Relaxed point defects in ZrRuSb (F-43m)

Each is one defect in a periodic cell, named by the atoms that it adds and removes. Nearby atoms may have rearranged, and its site needn't be the most stable one. Unless it was free, the lattice is the bulk crystal's, which may come from another functional.

One Sb vacancy (Ru16Sb15Zr16), relaxed in r2SCAN:
47
Lattice="-6.314 6.314 -6.314 6.314 6.314 -6.314 6.314 -6.314 -6.314" pbc="T T T"
Ru 4.779 4.779 -17.364
Ru 7.848 4.733 -14.164
Ru 4.733 7.848 -14.164
Zr 3.156 3.156 -12.695
Sb 3.234 0.016 -12.613
Sb 6.297 3.079 -12.613
Sb 0.016 3.234 -12.613
Sb 3.079 6.297 -12.613
Zr 0.091 0.092 -12.538
Zr 6.221 6.221 -12.538
Ru 7.893 1.534 -11.096
Ru 1.534 7.893 -11.096
Ru 2.136 2.136 -10.493
Ru 4.176 4.176 -10.493
Sb 6.297 0.016 -9.55
Sb 0.016 6.297 -9.55
Zr 3.156 -0.066 -9.473
Zr 9.47 -0.001 -9.473
Zr -0.066 3.156 -9.473
Zr 6.378 3.156 -9.473
Zr 3.156 6.379 -9.473
Zr -0.001 9.47 -9.473
Sb 0.016 0.016 -9.396
Sb 6.297 6.297 -9.396
Ru 4.176 2.136 -8.453
Ru 2.136 4.176 -8.453
Ru 4.779 -4.735 -7.85
Ru 7.848 -1.535 -7.896
Ru -4.735 4.779 -7.85
Ru -1.535 7.848 -7.896
Zr 6.221 0.092 -6.408
Zr 0.091 6.221 -6.408
Zr 3.156 -3.158 -6.316
Sb 3.079 0.016 -6.333
Sb 0.016 3.079 -6.333
Zr -3.158 3.156 -6.316
Zr 3.156 3.156 -6.251
Sb 6.297 3.234 -6.333
Sb 3.234 6.297 -6.333
Ru 4.733 -1.535 -4.782
Ru -1.535 4.733 -4.782
Ru 1.534 1.534 -4.736
Sb 3.156 -3.158 -3.159
Zr 3.156 -0.001 -3.159
Sb -3.158 3.156 -3.159
Zr -0.001 3.156 -3.159
Sb 3.156 3.156 -3.159
